Relaxed structures from a DFT study of an adlayer of OH on Mo/N-terminated β-Mo2N(001)

They can include metastable forms and reference structures, such as a clean host or a free molecule. Learned potentials proposed many of the starting structures, and made any amorphous part.

A slab (H6Mo72N36O6), relaxed in rev-vdW-DF2 with the first 72 atoms held:
120
Lattice="12.0037 0 0 -3.0009 9.0027 0 0 0 25" pbc="T T F"
Mo 1.511 1.5 6
Mo 7.512 1.5 6
Mo -1.49 4.501 6
Mo 4.511 4.501 6
Mo 1.51 7.502 6
Mo 7.512 7.502 6
N 0.01 0 6.094
N 6.012 0 6.094
N 3.011 3.001 6.094
N 9.013 3.001 6.094
N 0.01 6.002 6.094
N 6.012 6.002 6.094
Mo 4.511 1.5 6.188
Mo 10.513 1.5 6.188
Mo 1.511 4.501 6.188
Mo 7.512 4.501 6.188
Mo -1.49 7.502 6.188
Mo 4.511 7.502 6.188
Mo 3.011 0 7.997
Mo 9.013 0 7.997
Mo 0.01 3.001 7.997
Mo 6.012 3.001 7.997
Mo 3.011 6.002 7.997
Mo 9.013 6.002 7.997
N 1.511 1.5 8.091
N 7.512 1.5 8.091
N -1.49 4.501 8.091
N 4.511 4.501 8.091
N 1.51 7.502 8.091
N 7.512 7.502 8.091
Mo 0.01 0 8.185
Mo 6.012 0 8.185
Mo 3.011 3.001 8.185
Mo 9.013 3.001 8.185
Mo 0.01 6.002 8.185
Mo 6.012 6.002 8.185
Mo 4.511 1.5 9.993
Mo 10.513 1.5 9.993
Mo 1.511 4.501 9.993
Mo 7.512 4.501 9.993
Mo -1.49 7.502 9.993
Mo 4.511 7.502 9.993
N 3.011 0 10.088
N 9.013 0 10.088
N 0.01 3.001 10.088
N 6.012 3.001 10.088
N 3.011 6.002 10.088
N 9.013 6.002 10.088
Mo 1.511 1.5 10.182
Mo 7.512 1.5 10.182
Mo -1.49 4.501 10.182
Mo 4.511 4.501 10.182
Mo 1.51 7.502 10.182
Mo 7.512 7.502 10.182
Mo 0.01 0 11.99
Mo 6.012 0 11.99
Mo 3.011 3.001 11.99
Mo 9.013 3.001 11.99
Mo 0.01 6.002 11.99
Mo 6.012 6.002 11.99
N 4.511 1.5 12.084
N 10.513 1.5 12.084
N 1.511 4.501 12.084
N 7.512 4.501 12.084
N -1.49 7.502 12.084
N 4.511 7.502 12.084
Mo 3.011 0 12.178
Mo 9.013 0 12.178
Mo 0.01 3.001 12.178
Mo 6.012 3.001 12.178
Mo 3.011 6.002 12.178
Mo 9.013 6.002 12.178
N 3.028 2.995 14.047
N 9.03 2.995 14.048
N 0.027 5.996 14.047
N 6.029 5.996 14.047
N -2.974 8.997 14.047
N 3.028 8.997 14.047
Mo 1.509 1.538 14.152
Mo 4.589 1.512 14.23
Mo 7.511 1.538 14.152
Mo 10.591 1.512 14.23
Mo -1.492 4.539 14.152
Mo 1.588 4.513 14.23
Mo 4.51 4.539 14.152
Mo 7.59 4.512 14.229
Mo -1.413 7.513 14.23
Mo 1.509 7.54 14.152
Mo 4.589 7.513 14.23
Mo 7.511 7.54 14.152
Mo -0.083 2.949 16.016
Mo 5.918 2.948 16.016
Mo 2.918 5.95 16.016
Mo 8.919 5.949 16.016
Mo -0.084 8.95 16.016
Mo 5.919 8.951 16.015
Mo 3.199 2.922 16.086
Mo 9.202 2.924 16.087
Mo 0.2 5.925 16.086
Mo 6.2 5.923 16.086
Mo -2.803 8.924 16.086
Mo 3.201 8.926 16.086
N 1.528 1.603 16.258
N 7.532 1.605 16.258
N -1.471 4.606 16.258
N 4.529 4.604 16.257
N 1.53 7.607 16.257
N 7.53 7.605 16.257
O 4.549 2.511 17.697
O 10.553 2.513 17.697
O 1.551 5.514 17.697
O 7.551 5.512 17.697
O -1.452 8.513 17.697
O 4.552 8.514 17.697
H 4.556 1.612 18.075
H 10.56 1.613 18.075
H 1.558 4.614 18.075
H 7.558 4.613 18.074
H -1.445 7.613 18.074
H 4.559 7.615 18.074

A slab (H6Mo72N36O6), relaxed in rev-vdW-DF2 with the first 72 atoms held:
120
Lattice="12.0037 0 0 -3.0009 9.0027 0 0 0 25" pbc="T T F"
Mo 1.511 1.5 6
Mo 7.512 1.5 6
Mo -1.49 4.501 6
Mo 4.511 4.501 6
Mo 1.51 7.502 6
Mo 7.512 7.502 6
N 0.01 0 6.094
N 6.012 0 6.094
N 3.011 3.001 6.094
N 9.013 3.001 6.094
N 0.01 6.002 6.094
N 6.012 6.002 6.094
Mo 4.511 1.5 6.188
Mo 10.513 1.5 6.188
Mo 1.511 4.501 6.188
Mo 7.512 4.501 6.188
Mo -1.49 7.502 6.188
Mo 4.511 7.502 6.188
Mo 3.011 0 7.997
Mo 9.013 0 7.997
Mo 0.01 3.001 7.997
Mo 6.012 3.001 7.997
Mo 3.011 6.002 7.997
Mo 9.013 6.002 7.997
N 1.511 1.5 8.091
N 7.512 1.5 8.091
N -1.49 4.501 8.091
N 4.511 4.501 8.091
N 1.51 7.502 8.091
N 7.512 7.502 8.091
Mo 0.01 0 8.185
Mo 6.012 0 8.185
Mo 3.011 3.001 8.185
Mo 9.013 3.001 8.185
Mo 0.01 6.002 8.185
Mo 6.012 6.002 8.185
Mo 4.511 1.5 9.993
Mo 10.513 1.5 9.993
Mo 1.511 4.501 9.993
Mo 7.512 4.501 9.993
Mo -1.49 7.502 9.993
Mo 4.511 7.502 9.993
N 3.011 0 10.088
N 9.013 0 10.088
N 0.01 3.001 10.088
N 6.012 3.001 10.088
N 3.011 6.002 10.088
N 9.013 6.002 10.088
Mo 1.511 1.5 10.182
Mo 7.512 1.5 10.182
Mo -1.49 4.501 10.182
Mo 4.511 4.501 10.182
Mo 1.51 7.502 10.182
Mo 7.512 7.502 10.182
Mo 0.01 0 11.99
Mo 6.012 0 11.99
Mo 3.011 3.001 11.99
Mo 9.013 3.001 11.99
Mo 0.01 6.002 11.99
Mo 6.012 6.002 11.99
N 4.511 1.5 12.084
N 10.513 1.5 12.084
N 1.511 4.501 12.084
N 7.512 4.501 12.084
N -1.49 7.502 12.084
N 4.511 7.502 12.084
Mo 3.011 0 12.178
Mo 9.013 0 12.178
Mo 0.01 3.001 12.178
Mo 6.012 3.001 12.178
Mo 3.011 6.002 12.178
Mo 9.013 6.002 12.178
N -0.004 0.014 14.032
N 0 5.991 14.028
N 6.013 5.982 14.031
Mo 1.507 7.495 13.964
Mo 1.467 1.512 14.123
N 3.016 2.996 14.071
N 8.997 3.005 14.081
Mo 7.505 7.501 14.055
N 2.998 8.999 14.072
Mo 7.464 1.501 14.191
Mo 10.481 1.465 14.244
Mo -1.479 4.508 14.209
Mo 1.46 4.479 14.24
Mo 4.521 4.479 14.202
Mo -1.477 7.473 14.232
Mo 4.542 7.489 14.245
Mo 4.524 1.52 14.271
Mo 7.455 4.464 14.267
Mo 9.052 0.052 15.942
Mo 6.009 2.995 16.009
Mo 3.065 6.123 15.956
Mo 9.077 6.117 16.016
N 1.473 7.495 16
Mo 0.023 8.99 15.962
Mo 0.092 3.016 16.062
Mo 9.041 2.986 16.063
Mo 2.873 3.113 16.111
Mo -0.024 5.931 16.128
Mo 5.962 5.952 16.141
N 7.418 7.5 16.116
Mo -2.927 8.876 16.068
Mo 3.158 8.936 16.099
N 1.495 1.439 16.207
N 4.469 4.454 16.348
N 7.533 1.531 16.388
N 10.463 4.465 16.37
O 3.429 7.46 17.603
O 1.463 3.498 17.664
O 9.449 7.499 17.651
H 4.311 7.24 18.014
H -1.65 7.534 18.037
O 0.078 8.85 17.957
H 1.282 4.389 18.059
O 0.238 5.959 18.075
O 5.82 6.303 18.1
H 2.669 0.602 18.417
H 0.642 6.797 18.389
H 6.602 6.732 18.492

A slab (H6Mo72N36O6), relaxed in rev-vdW-DF2 with the first 72 atoms held:
120
Lattice="12.0037 0 0 -3.0009 9.0027 0 0 0 25" pbc="T T F"
Mo 1.511 1.5 6
Mo 7.512 1.5 6
Mo -1.49 4.501 6
Mo 4.511 4.501 6
Mo 1.51 7.502 6
Mo 7.512 7.502 6
N 0.01 0 6.094
N 6.012 0 6.094
N 3.011 3.001 6.094
N 9.013 3.001 6.094
N 0.01 6.002 6.094
N 6.012 6.002 6.094
Mo 4.511 1.5 6.188
Mo 10.513 1.5 6.188
Mo 1.511 4.501 6.188
Mo 7.512 4.501 6.188
Mo -1.49 7.502 6.188
Mo 4.511 7.502 6.188
Mo 3.011 0 7.997
Mo 9.013 0 7.997
Mo 0.01 3.001 7.997
Mo 6.012 3.001 7.997
Mo 3.011 6.002 7.997
Mo 9.013 6.002 7.997
N 1.511 1.5 8.091
N 7.512 1.5 8.091
N -1.49 4.501 8.091
N 4.511 4.501 8.091
N 1.51 7.502 8.091
N 7.512 7.502 8.091
Mo 0.01 0 8.185
Mo 6.012 0 8.185
Mo 3.011 3.001 8.185
Mo 9.013 3.001 8.185
Mo 0.01 6.002 8.185
Mo 6.012 6.002 8.185
Mo 4.511 1.5 9.993
Mo 10.513 1.5 9.993
Mo 1.511 4.501 9.993
Mo 7.512 4.501 9.993
Mo -1.49 7.502 9.993
Mo 4.511 7.502 9.993
N 3.011 0 10.088
N 9.013 0 10.088
N 0.01 3.001 10.088
N 6.012 3.001 10.088
N 3.011 6.002 10.088
N 9.013 6.002 10.088
Mo 1.511 1.5 10.182
Mo 7.512 1.5 10.182
Mo -1.49 4.501 10.182
Mo 4.511 4.501 10.182
Mo 1.51 7.502 10.182
Mo 7.512 7.502 10.182
Mo 0.01 0 11.99
Mo 6.012 0 11.99
Mo 3.011 3.001 11.99
Mo 9.013 3.001 11.99
Mo 0.01 6.002 11.99
Mo 6.012 6.002 11.99
N 4.511 1.5 12.084
N 10.513 1.5 12.084
N 1.511 4.501 12.084
N 7.512 4.501 12.084
N -1.49 7.502 12.084
N 4.511 7.502 12.084
Mo 3.011 0 12.178
Mo 9.013 0 12.178
Mo 0.01 3.001 12.178
Mo 6.012 3.001 12.178
Mo 3.011 6.002 12.178
Mo 9.013 6.002 12.178
N 3.026 2.995 14.048
N 9.029 2.997 14.049
N 6.027 5.995 14.05
N 3.027 8.996 14.044
Mo 7.516 1.53 14.146
N 0.025 5.995 14.052
Mo 1.51 7.541 14.149
N -2.976 8.994 14.054
Mo 1.513 1.532 14.15
Mo 4.581 1.508 14.23
Mo 10.585 1.505 14.223
Mo -1.498 4.546 14.165
Mo 1.591 4.515 14.23
Mo 4.509 4.541 14.154
Mo 7.593 4.512 14.235
Mo -1.421 7.511 14.234
Mo 4.589 7.516 14.232
Mo 7.506 7.542 14.154
Mo -0.082 2.944 15.995
Mo 5.923 2.947 16.009
Mo 8.92 5.946 16.017
Mo 2.918 5.951 16.009
Mo -0.079 8.95 16.01
Mo 5.914 8.952 16.021
Mo 3.211 2.933 16.087
Mo 9.219 2.921 16.083
Mo 0.196 5.925 16.088
Mo 6.203 5.935 16.088
Mo -2.796 8.95 16.095
Mo 3.195 8.932 16.084
N 1.542 1.613 16.256
N 7.539 1.607 16.252
N -1.467 4.602 16.29
N 4.539 4.612 16.26
N 1.531 7.605 16.255
N 7.542 7.615 16.257
O 10.596 2.274 17.641
O 4.559 2.519 17.701
O 1.556 5.511 17.699
O 7.542 5.514 17.703
O -1.445 8.525 17.697
O 4.533 8.518 17.696
H 1.58 4.596 18.038
H 7.527 4.6 18.044
H 4.563 1.617 18.072
H -1.447 7.623 18.067
H 4.534 7.62 18.076
H 10.631 2.839 18.436

A slab (H6Mo72N36O6), relaxed in rev-vdW-DF2 with the first 72 atoms held:
120
Lattice="12.0037 0 0 -3.0009 9.0027 0 0 0 25" pbc="T T F"
Mo 1.511 1.5 6
Mo 7.512 1.5 6
Mo -1.49 4.501 6
Mo 4.511 4.501 6
Mo 1.51 7.502 6
Mo 7.512 7.502 6
N 0.01 0 6.094
N 6.012 0 6.094
N 3.011 3.001 6.094
N 9.013 3.001 6.094
N 0.01 6.002 6.094
N 6.012 6.002 6.094
Mo 4.511 1.5 6.188
Mo 10.513 1.5 6.188
Mo 1.511 4.501 6.188
Mo 7.512 4.501 6.188
Mo -1.49 7.502 6.188
Mo 4.511 7.502 6.188
Mo 3.011 0 7.997
Mo 9.013 0 7.997
Mo 0.01 3.001 7.997
Mo 6.012 3.001 7.997
Mo 3.011 6.002 7.997
Mo 9.013 6.002 7.997
N 1.511 1.5 8.091
N 7.512 1.5 8.091
N -1.49 4.501 8.091
N 4.511 4.501 8.091
N 1.51 7.502 8.091
N 7.512 7.502 8.091
Mo 0.01 0 8.185
Mo 6.012 0 8.185
Mo 3.011 3.001 8.185
Mo 9.013 3.001 8.185
Mo 0.01 6.002 8.185
Mo 6.012 6.002 8.185
Mo 4.511 1.5 9.993
Mo 10.513 1.5 9.993
Mo 1.511 4.501 9.993
Mo 7.512 4.501 9.993
Mo -1.49 7.502 9.993
Mo 4.511 7.502 9.993
N 3.011 0 10.088
N 9.013 0 10.088
N 0.01 3.001 10.088
N 6.012 3.001 10.088
N 3.011 6.002 10.088
N 9.013 6.002 10.088
Mo 1.511 1.5 10.182
Mo 7.512 1.5 10.182
Mo -1.49 4.501 10.182
Mo 4.511 4.501 10.182
Mo 1.51 7.502 10.182
Mo 7.512 7.502 10.182
Mo 0.01 0 11.99
Mo 6.012 0 11.99
Mo 3.011 3.001 11.99
Mo 9.013 3.001 11.99
Mo 0.01 6.002 11.99
Mo 6.012 6.002 11.99
N 4.511 1.5 12.084
N 10.513 1.5 12.084
N 1.511 4.501 12.084
N 7.512 4.501 12.084
N -1.49 7.502 12.084
N 4.511 7.502 12.084
Mo 3.011 0 12.178
Mo 9.013 0 12.178
Mo 0.01 3.001 12.178
Mo 6.012 3.001 12.178
Mo 3.011 6.002 12.178
Mo 9.013 6.002 12.178
N -0.002 0.016 14.033
N 0 5.992 14.028
N 6.015 5.985 14.028
Mo 1.506 7.495 13.961
Mo 1.469 1.514 14.12
N 3.018 2.999 14.068
N 8.996 3.006 14.082
Mo 7.506 7.498 14.074
N 2.998 8.998 14.069
Mo 7.469 1.496 14.189
Mo 10.478 1.464 14.242
Mo -1.483 4.513 14.21
Mo 1.459 4.478 14.241
Mo 4.522 4.479 14.2
Mo -1.477 7.473 14.232
Mo 4.548 7.493 14.246
Mo 4.523 1.519 14.269
Mo 7.452 4.464 14.268
Mo 9.058 0.053 15.947
Mo 6.012 2.984 16.004
Mo 3.067 6.122 15.951
Mo 9.077 6.119 16.03
N 1.476 7.494 15.998
Mo 0.025 8.989 15.958
Mo 0.092 3.013 16.06
Mo 9.038 2.987 16.064
Mo 2.865 3.102 16.109
Mo -0.023 5.927 16.128
N 7.41 7.496 16.142
Mo -2.935 8.869 16.07
Mo 3.156 8.941 16.095
N 1.491 1.43 16.204
Mo 5.95 5.946 16.15
N 4.467 4.443 16.341
N 7.536 1.526 16.388
N 10.463 4.463 16.372
O 3.434 7.476 17.607
O 9.487 7.514 17.634
O 1.462 3.486 17.667
H 4.329 7.286 17.993
H -1.609 7.574 18.011
O 0.068 8.84 17.956
H 1.275 4.38 18.054
O 0.269 5.937 18.073
O 5.855 6.25 18.112
H 2.659 0.594 18.413
H 0.667 6.777 18.389
H 5.488 5.523 18.646

A slab (H8Mo72N36O8), relaxed in rev-vdW-DF2 with the first 72 atoms held:
124
Lattice="12.0037 0 0 -3.0009 9.0027 0 0 0 25" pbc="T T F"
Mo 1.511 1.5 6
Mo 7.512 1.5 6
Mo -1.49 4.501 6
Mo 4.511 4.501 6
Mo 1.51 7.502 6
Mo 7.512 7.502 6
N 0.01 0 6.094
N 6.012 0 6.094
N 3.011 3.001 6.094
N 9.013 3.001 6.094
N 0.01 6.002 6.094
N 6.012 6.002 6.094
Mo 4.511 1.5 6.188
Mo 10.513 1.5 6.188
Mo 1.511 4.501 6.188
Mo 7.512 4.501 6.188
Mo -1.49 7.502 6.188
Mo 4.511 7.502 6.188
Mo 3.011 0 7.997
Mo 9.013 0 7.997
Mo 0.01 3.001 7.997
Mo 6.012 3.001 7.997
Mo 3.011 6.002 7.997
Mo 9.013 6.002 7.997
N 1.511 1.5 8.091
N 7.512 1.5 8.091
N -1.49 4.501 8.091
N 4.511 4.501 8.091
N 1.51 7.502 8.091
N 7.512 7.502 8.091
Mo 0.01 0 8.185
Mo 6.012 0 8.185
Mo 3.011 3.001 8.185
Mo 9.013 3.001 8.185
Mo 0.01 6.002 8.185
Mo 6.012 6.002 8.185
Mo 4.511 1.5 9.993
Mo 10.513 1.5 9.993
Mo 1.511 4.501 9.993
Mo 7.512 4.501 9.993
Mo -1.49 7.502 9.993
Mo 4.511 7.502 9.993
N 3.011 0 10.088
N 9.013 0 10.088
N 0.01 3.001 10.088
N 6.012 3.001 10.088
N 3.011 6.002 10.088
N 9.013 6.002 10.088
Mo 1.511 1.5 10.182
Mo 7.512 1.5 10.182
Mo -1.49 4.501 10.182
Mo 4.511 4.501 10.182
Mo 1.51 7.502 10.182
Mo 7.512 7.502 10.182
Mo 0.01 0 11.99
Mo 6.012 0 11.99
Mo 3.011 3.001 11.99
Mo 9.013 3.001 11.99
Mo 0.01 6.002 11.99
Mo 6.012 6.002 11.99
N 4.511 1.5 12.084
N 10.513 1.5 12.084
N 1.511 4.501 12.084
N 7.512 4.501 12.084
N -1.49 7.502 12.084
N 4.511 7.502 12.084
Mo 3.011 0 12.178
Mo 9.013 0 12.178
Mo 0.01 3.001 12.178
Mo 6.012 3.001 12.178
Mo 3.011 6.002 12.178
Mo 9.013 6.002 12.178
N 0.003 0.019 14.035
N -0.002 5.98 14
N 6.01 5.992 14.03
Mo 1.511 7.484 13.988
Mo 7.495 7.503 14.003
N 5.989 0.001 14.067
N 3.013 2.996 14.079
N 8.987 2.998 14.06
Mo -1.473 4.483 14.142
Mo 1.449 1.533 14.182
Mo 7.476 1.531 14.184
Mo 10.493 1.452 14.236
Mo 1.489 4.512 14.241
Mo 4.509 4.494 14.21
Mo -1.485 7.462 14.22
Mo 4.521 7.463 14.236
Mo 4.533 1.539 14.283
Mo 7.457 4.453 14.264
Mo 3.034 0.002 15.982
Mo 6.007 2.988 16.005
Mo 3.08 6.134 15.973
Mo 9.059 6.1 15.961
N 1.525 7.542 16.029
N 7.426 7.465 16.046
Mo 6.046 9.001 15.975
Mo 9.17 2.939 16.107
Mo 2.804 3.128 16.122
Mo 5.954 5.898 16.137
Mo 0.035 6.023 16.1
Mo -2.871 8.832 16.066
Mo 3.186 8.957 16.088
Mo -0.004 2.974 16.165
N -1.502 4.59 16.233
N 1.484 1.427 16.278
N 7.536 1.585 16.334
N 4.432 4.426 16.361
O 9.446 7.445 17.621
O 3.473 7.522 17.616
O 10.421 2.49 17.678
O 1.464 3.536 17.701
O 9.306 0.073 17.952
H 10.231 1.572 18.02
H -1.675 7.351 18.041
H 4.366 7.438 18.022
O 0.201 8.945 17.965
H 1.281 4.431 18.074
O 0.164 6.081 18.059
O 6.025 6.152 18.097
H 6.649 8.237 18.323
H 2.67 0.615 18.428
H 0.553 6.924 18.384
H 5.617 5.48 18.669

A slab (H8Mo72N36O8), relaxed in rev-vdW-DF2 with the first 72 atoms held:
124
Lattice="12.0037 0 0 -3.0009 9.0027 0 0 0 25" pbc="T T F"
Mo 1.511 1.5 6
Mo 7.512 1.5 6
Mo -1.49 4.501 6
Mo 4.511 4.501 6
Mo 1.51 7.502 6
Mo 7.512 7.502 6
N 0.01 0 6.094
N 6.012 0 6.094
N 3.011 3.001 6.094
N 9.013 3.001 6.094
N 0.01 6.002 6.094
N 6.012 6.002 6.094
Mo 4.511 1.5 6.188
Mo 10.513 1.5 6.188
Mo 1.511 4.501 6.188
Mo 7.512 4.501 6.188
Mo -1.49 7.502 6.188
Mo 4.511 7.502 6.188
Mo 3.011 0 7.997
Mo 9.013 0 7.997
Mo 0.01 3.001 7.997
Mo 6.012 3.001 7.997
Mo 3.011 6.002 7.997
Mo 9.013 6.002 7.997
N 1.511 1.5 8.091
N 7.512 1.5 8.091
N -1.49 4.501 8.091
N 4.511 4.501 8.091
N 1.51 7.502 8.091
N 7.512 7.502 8.091
Mo 0.01 0 8.185
Mo 6.012 0 8.185
Mo 3.011 3.001 8.185
Mo 9.013 3.001 8.185
Mo 0.01 6.002 8.185
Mo 6.012 6.002 8.185
Mo 4.511 1.5 9.993
Mo 10.513 1.5 9.993
Mo 1.511 4.501 9.993
Mo 7.512 4.501 9.993
Mo -1.49 7.502 9.993
Mo 4.511 7.502 9.993
N 3.011 0 10.088
N 9.013 0 10.088
N 0.01 3.001 10.088
N 6.012 3.001 10.088
N 3.011 6.002 10.088
N 9.013 6.002 10.088
Mo 1.511 1.5 10.182
Mo 7.512 1.5 10.182
Mo -1.49 4.501 10.182
Mo 4.511 4.501 10.182
Mo 1.51 7.502 10.182
Mo 7.512 7.502 10.182
Mo 0.01 0 11.99
Mo 6.012 0 11.99
Mo 3.011 3.001 11.99
Mo 9.013 3.001 11.99
Mo 0.01 6.002 11.99
Mo 6.012 6.002 11.99
N 4.511 1.5 12.084
N 10.513 1.5 12.084
N 1.511 4.501 12.084
N 7.512 4.501 12.084
N -1.49 7.502 12.084
N 4.511 7.502 12.084
Mo 3.011 0 12.178
Mo 9.013 0 12.178
Mo 0.01 3.001 12.178
Mo 6.012 3.001 12.178
Mo 3.011 6.002 12.178
Mo 9.013 6.002 12.178
Mo 1.493 1.489 13.999
Mo 7.496 1.492 14.028
N 9.008 3.004 14.034
N 3 8.99 14.016
N 8.987 8.977 14.03
N 2.997 2.985 14.078
Mo 4.484 4.49 14.118
N 0.002 6.009 14.074
N 5.996 5.995 14.122
Mo 10.517 1.443 14.241
Mo 4.53 1.474 14.222
Mo 7.491 4.439 14.234
Mo 1.476 4.497 14.214
Mo 10.479 4.501 14.155
Mo -1.55 7.487 14.249
Mo 1.521 7.481 14.198
Mo 4.462 7.496 14.247
Mo 7.505 7.465 14.235
Mo 3.085 0.117 15.937
Mo 0.145 3.073 15.939
Mo 9.077 0.098 15.987
N 1.394 1.372 16.033
Mo 6.104 3.144 15.96
Mo 3.109 6.065 16.007
N 7.43 1.507 16.091
Mo 9.113 2.823 16.072
Mo 2.905 2.873 16.127
Mo 9.114 6.036 16.059
Mo -0.152 6.082 16.114
Mo 2.977 8.945 16.127
Mo 8.944 8.882 16.145
N 4.386 4.361 16.19
Mo 5.886 5.905 16.191
N 10.523 4.391 16.265
N 1.458 7.46 16.339
N 7.408 7.403 16.366
O 3.454 1.377 17.658
O 9.473 1.433 17.712
O 1.41 3.338 17.666
O 6.568 4.408 17.666
O 4.383 6.406 17.699
O -1.533 6.506 17.67
H 1.414 4.235 18.047
H 4.251 7.33 18.031
H -1.721 7.408 18.042
O -2.745 8.921 18.101
O 3.277 8.949 18.088
H 2.674 1.389 18.254
H 8.683 1.406 18.289
H 5.882 4.387 18.364
H 2.483 8.75 18.617
H 8.473 8.784 18.66

A slab (H8Mo72N36O8), relaxed in rev-vdW-DF2 with the first 72 atoms held:
124
Lattice="12.0037 0 0 -3.0009 9.0027 0 0 0 25" pbc="T T F"
Mo 1.511 1.5 6
Mo 7.512 1.5 6
Mo -1.49 4.501 6
Mo 4.511 4.501 6
Mo 1.51 7.502 6
Mo 7.512 7.502 6
N 0.01 0 6.094
N 6.012 0 6.094
N 3.011 3.001 6.094
N 9.013 3.001 6.094
N 0.01 6.002 6.094
N 6.012 6.002 6.094
Mo 4.511 1.5 6.188
Mo 10.513 1.5 6.188
Mo 1.511 4.501 6.188
Mo 7.512 4.501 6.188
Mo -1.49 7.502 6.188
Mo 4.511 7.502 6.188
Mo 3.011 0 7.997
Mo 9.013 0 7.997
Mo 0.01 3.001 7.997
Mo 6.012 3.001 7.997
Mo 3.011 6.002 7.997
Mo 9.013 6.002 7.997
N 1.511 1.5 8.091
N 7.512 1.5 8.091
N -1.49 4.501 8.091
N 4.511 4.501 8.091
N 1.51 7.502 8.091
N 7.512 7.502 8.091
Mo 0.01 0 8.185
Mo 6.012 0 8.185
Mo 3.011 3.001 8.185
Mo 9.013 3.001 8.185
Mo 0.01 6.002 8.185
Mo 6.012 6.002 8.185
Mo 4.511 1.5 9.993
Mo 10.513 1.5 9.993
Mo 1.511 4.501 9.993
Mo 7.512 4.501 9.993
Mo -1.49 7.502 9.993
Mo 4.511 7.502 9.993
N 3.011 0 10.088
N 9.013 0 10.088
N 0.01 3.001 10.088
N 6.012 3.001 10.088
N 3.011 6.002 10.088
N 9.013 6.002 10.088
Mo 1.511 1.5 10.182
Mo 7.512 1.5 10.182
Mo -1.49 4.501 10.182
Mo 4.511 4.501 10.182
Mo 1.51 7.502 10.182
Mo 7.512 7.502 10.182
Mo 0.01 0 11.99
Mo 6.012 0 11.99
Mo 3.011 3.001 11.99
Mo 9.013 3.001 11.99
Mo 0.01 6.002 11.99
Mo 6.012 6.002 11.99
N 4.511 1.5 12.084
N 10.513 1.5 12.084
N 1.511 4.501 12.084
N 7.512 4.501 12.084
N -1.49 7.502 12.084
N 4.511 7.502 12.084
Mo 3.011 0 12.178
Mo 9.013 0 12.178
Mo 0.01 3.001 12.178
Mo 6.012 3.001 12.178
Mo 3.011 6.002 12.178
Mo 9.013 6.002 12.178
N 0.003 0.017 14.034
N 0.001 5.981 14.002
N 6.01 5.984 14.033
Mo 1.511 7.488 13.979
Mo 7.496 7.501 14.017
N 5.994 0.001 14.069
N 3.012 2.989 14.073
N 8.991 2.995 14.062
Mo -1.472 4.484 14.145
Mo 1.448 1.533 14.174
Mo 7.475 1.528 14.199
Mo 10.499 1.454 14.234
Mo 1.492 4.512 14.236
Mo 4.509 4.485 14.195
Mo -1.486 7.46 14.219
Mo 4.522 7.47 14.236
Mo 4.538 1.539 14.284
Mo 7.461 4.449 14.259
Mo 3.035 0.006 15.977
Mo 9.034 0.017 15.974
Mo 6.011 3.004 16.01
Mo 3.072 6.127 15.959
Mo 9.057 6.102 15.963
N 1.514 7.538 16.018
Mo 9.18 2.943 16.105
Mo 2.82 3.133 16.115
Mo 5.968 5.924 16.142
Mo 0.032 6.016 16.102
N 7.427 7.48 16.061
Mo -2.869 8.829 16.066
Mo 3.176 8.937 16.093
Mo 0.006 2.978 16.159
N -1.505 4.59 16.241
N 1.487 1.432 16.268
N 7.533 1.583 16.349
N 4.44 4.441 16.345
O 9.453 7.433 17.62
O 3.442 7.464 17.614
O 10.463 2.481 17.674
O 1.483 3.535 17.693
O 9.305 0.021 17.989
H 10.326 1.549 17.988
H 4.322 7.239 18.009
H -1.669 7.327 18.042
O 0.219 8.96 17.957
H 1.31 4.426 18.079
O 0.156 6.09 18.058
O 5.907 6.209 18.072
H 2.689 0.627 18.426
H 0.563 6.926 18.381
H 6.428 6.995 18.354
H 8.574 0.463 18.46
